Tetragonal Mg2PbBiBr3 from first principles

This crystal was built from Mg2SnPCl3 (P4/mmm; itself a randomly generated crystal) by replacing Cl by Br, then replacing Sn by Pb, then replacing P by Bi.

Method
LDA: plane-wave DFT (VASP), gave the structure
PET-OMat-S: machine-learned potential, relaxed for itself

Computing times, on virtual CPUs of a shared server
Method | k-points | One run
LDA (VASP) | 6×6×6 | not given
rSCAN (GPAW) | 6×6×6 | 2.1 min on 6 CPUs
PET-OMat-S | n/a | under 1 s on 1 CPU
One run is the wall time to compute the 7-atom cell from scratch, at fixed geometry with those k-points, plus any analysis of its bands, orbitals and charges, which differs between methods.

A machine-learned potential finds that this structure, once disturbed, distorts and gains at least 62 meV per atom. The density of states is a broadened average over interpolated bands, and can be 20% or more from the value at the Fermi level itself. The formation energy's elemental references include the Br2 molecule.

Properties
Formation energy (eV/atom): LDA gives −0.924, PET-OMat-S gives −0.807
Volume per atom (Å³): LDA gives 29.17, PET-OMat-S gives 31.90
Bulk modulus (GPa): PET-OMat-S gives 31
Density of states at E_F (states/eV per atom): LDA gives 0.15
Highest phonon at Γ (cm⁻¹): PET-OMat-S gives 214

It has no band gap in LDA.

Stability
At 0 K, local-orbital PBE in the program SIESTA finds it unstable, with imaginary vibration at the zone centre (down to 103i cm⁻¹).

Structure
The crystal is tetragonal (P4/mmm). Its primitive cell in POSCAR format:
Mg2PbBiBr3
1.0
5.8038 0 0
0 5.8038 0
0 0 6.0624
Mg Bi Br Pb
2 1 3 1
Direct
0 0.5 0
0.5 0 0
0.5 0.5 0
0 0.5 0.5
0 0 0
0.5 0 0.5
0.5 0.5 0.5